Relaxed crystal structures

TaV3C (Pnma), relaxed in r2SCAN:
{"group": "Pnma", "cell": {"a": 7.712, "b": 3.065, "c": 10.259}, "sites": [["Ta", "4c", 0.1698, 0.25, 0.0187], ["V", "4c", 0.0453, 0.25, 0.4195], ["V", "4c", 0.3438, 0.25, 0.2815], ["V", "4c", 0.4031, 0.25, 0.7329], ["C", "4c", 0.1447, 0.25, 0.6295]]}

V54C (P4/mmm), no spin, relaxed in r2SCAN:
{"group": "P4/mmm", "cell": {"a": 8.939, "c": 9.054}, "sites": [["C", "1a", 0, 0, 0], ["V", "2g", 0, 0, 0.2115], ["V", "1b", 0, 0, 0.5], ["V", "8s", 0.3353, 0, 0.1669], ["V", "4m", 0.3357, 0, 0.5], ["V", "8r", 0.3348, 0.3348, 0.1654], ["V", "4k", 0.3336, 0.3336, 0.5], ["V", "4j", 0.1616, 0.1616, 0], ["V", "8r", 0.1732, 0.1732, 0.3385], ["V", "4n", 0.1675, 0.5, 0], ["V", "8t", 0.1647, 0.5, 0.332], ["V", "1c", 0.5, 0.5, 0], ["V", "2h", 0.5, 0.5, 0.3322]]}

V54Be (P4/mmm), no spin, relaxed in r2SCAN:
{"group": "P4/mmm", "cell": {"a": 8.965, "c": 9.06}, "sites": [["Be", "1a", 0, 0, 0], ["V", "2g", 0, 0, 0.2307], ["V", "1b", 0, 0, 0.5], ["V", "8s", 0.3307, 0, 0.1637], ["V", "4m", 0.3363, 0, 0.5], ["V", "8r", 0.3368, 0.3368, 0.1669], ["V", "4k", 0.3331, 0.3331, 0.5], ["V", "4j", 0.1778, 0.1778, 0], ["V", "8r", 0.1755, 0.1755, 0.34], ["V", "4n", 0.1658, 0.5, 0], ["V", "8t", 0.1613, 0.5, 0.3304], ["V", "1c", 0.5, 0.5, 0], ["V", "2h", 0.5, 0.5, 0.3331]]}

Ta12V36BeC12 (Pm), no spin, relaxed in r2SCAN:
{"group": "Pm", "cell": {"a": 7.761, "b": 9.216, "c": 10.331, "beta": 90.59}, "sites": [["Be", "1a", 0.1378, 0, 0.6308], ["C", "1a", 0.507, 0, 0.6106], ["Ta", "1a", 0.1682, 0, 0.0195], ["Ta", "1a", 0.6897, 0, 0.4674], ["V", "1a", 0.0519, 0, 0.4151], ["V", "1a", 0.5435, 0, 0.0815], ["V", "1a", 0.3465, 0, 0.281], ["V", "1a", 0.849, 0, 0.2141], ["V", "1a", 0.3704, 0, 0.7663], ["V", "1a", 0.8971, 0, 0.7687], ["C", "1a", 0.6454, 0, 0.8779], ["Ta", "2c", 0.1696, 0.3344, 0.0207], ["Ta", "2c", 0.6738, 0.3351, 0.4772], ["V", "2c", 0.0487, 0.334, 0.4189], ["V", "2c", 0.5457, 0.3347, 0.0814], ["V", "2c", 0.3468, 0.3335, 0.282], ["V", "2c", 0.8467, 0.3348, 0.2164], ["V", "2c", 0.3979, 0.3346, 0.736], ["V", "2c", 0.8967, 0.3351, 0.7655], ["C", "2c", 0.1416, 0.3335, 0.6292], ["C", "2c", 0.6428, 0.3329, 0.8686], ["Ta", "2c", 0.8276, 0.1671, 0.9811], ["Ta", "2c", 0.3376, 0.1676, 0.5237], ["V", "2c", 0.9461, 0.1738, 0.5777], ["V", "2c", 0.4558, 0.1717, 0.9243], ["V", "2c", 0.6452, 0.1575, 0.7158], ["V", "2c", 0.1424, 0.1786, 0.7891], ["V", "2c", 0.5998, 0.1674, 0.2639], ["V", "2c", 0.1002, 0.1676, 0.2321], ["C", "2c", 0.8619, 0.1686, 0.3644], ["C", "2c", 0.3554, 0.1672, 0.1302], ["Ta", "1b", 0.8287, 0.5, 0.9795], ["Ta", "1b", 0.3297, 0.5, 0.5205], ["V", "1b", 0.9549, 0.5, 0.5788], ["V", "1b", 0.4544, 0.5, 0.9199], ["V", "1b", 0.6515, 0.5, 0.7173], ["V", "1b", 0.1508, 0.5, 0.7811], ["V", "1b", 0.5992, 0.5, 0.266], ["V", "1b", 0.0996, 0.5, 0.2334], ["C", "1b", 0.8579, 0.5, 0.3687], ["C", "1b", 0.3564, 0.5, 0.1307]]}

V54N (P4/mmm), no spin, relaxed in r2SCAN:
{"group": "P4/mmm", "cell": {"a": 8.936, "c": 9.04}, "sites": [["N", "1a", 0, 0, 0], ["V", "2g", 0, 0, 0.2085], ["V", "1b", 0, 0, 0.5], ["V", "8s", 0.3365, 0, 0.1674], ["V", "4m", 0.3351, 0, 0.5], ["V", "8r", 0.3341, 0.3341, 0.1649], ["V", "4k", 0.3338, 0.3338, 0.5], ["V", "4j", 0.1597, 0.1597, 0], ["V", "8r", 0.1722, 0.1722, 0.3374], ["V", "4n", 0.168, 0.5, 0], ["V", "8t", 0.1655, 0.5, 0.3327], ["V", "1c", 0.5, 0.5, 0], ["V", "2h", 0.5, 0.5, 0.3317]]}

Ta12V36BC12 (Pm), no spin, relaxed in r2SCAN:
{"group": "Pm", "cell": {"a": 7.757, "b": 9.204, "c": 10.312, "beta": 90.61}, "sites": [["B", "1a", 0.1348, 0, 0.6335], ["C", "1a", 0.5087, 0, 0.6092], ["Ta", "1a", 0.1688, 0, 0.02], ["Ta", "1a", 0.6898, 0, 0.4666], ["V", "1a", 0.0533, 0, 0.4181], ["V", "1a", 0.5441, 0, 0.0817], ["V", "1a", 0.347, 0, 0.2815], ["V", "1a", 0.8501, 0, 0.2143], ["V", "1a", 0.3698, 0, 0.763], ["V", "1a", 0.8968, 0, 0.7678], ["C", "1a", 0.6448, 0, 0.8772], ["Ta", "2c", 0.1698, 0.3342, 0.0205], ["Ta", "2c", 0.6739, 0.335, 0.4778], ["V", "2c", 0.0486, 0.3338, 0.4196], ["V", "2c", 0.5457, 0.3345, 0.0816], ["V", "2c", 0.347, 0.3332, 0.2827], ["V", "2c", 0.8474, 0.3348, 0.2166], ["V", "2c", 0.3978, 0.3345, 0.7365], ["V", "2c", 0.8968, 0.3343, 0.7652], ["C", "2c", 0.1417, 0.334, 0.6295], ["C", "2c", 0.6429, 0.3328, 0.8687], ["Ta", "2c", 0.8282, 0.1671, 0.9808], ["Ta", "2c", 0.333, 0.1653, 0.5264], ["V", "2c", 0.9495, 0.1701, 0.5786], ["V", "2c", 0.4556, 0.1711, 0.924], ["V", "2c", 0.645, 0.1579, 0.7155], ["V", "2c", 0.143, 0.1752, 0.7865], ["V", "2c", 0.6005, 0.1676, 0.2641], ["V", "2c", 0.1007, 0.1674, 0.2328], ["C", "2c", 0.8631, 0.1684, 0.3652], ["C", "2c", 0.3556, 0.1671, 0.1304], ["Ta", "1b", 0.8289, 0.5, 0.9797], ["Ta", "1b", 0.3302, 0.5, 0.5207], ["V", "1b", 0.9546, 0.5, 0.5791], ["V", "1b", 0.4546, 0.5, 0.92], ["V", "1b", 0.6515, 0.5, 0.7172], ["V", "1b", 0.1508, 0.5, 0.7818], ["V", "1b", 0.5995, 0.5, 0.2664], ["V", "1b", 0.1001, 0.5, 0.2337], ["C", "1b", 0.8582, 0.5, 0.3693], ["C", "1b", 0.3563, 0.5, 0.1308]]}

TaV3C (Pnma), relaxed in PBEsol:
{"group": "Pnma", "cell": {"a": 7.666, "b": 3.044, "c": 10.198}, "sites": [["Ta", "4c", 0.1701, 0.25, 0.019], ["V", "4c", 0.0451, 0.25, 0.4196], ["V", "4c", 0.3439, 0.25, 0.2818], ["V", "4c", 0.4032, 0.25, 0.733], ["C", "4c", 0.1451, 0.25, 0.63]]}
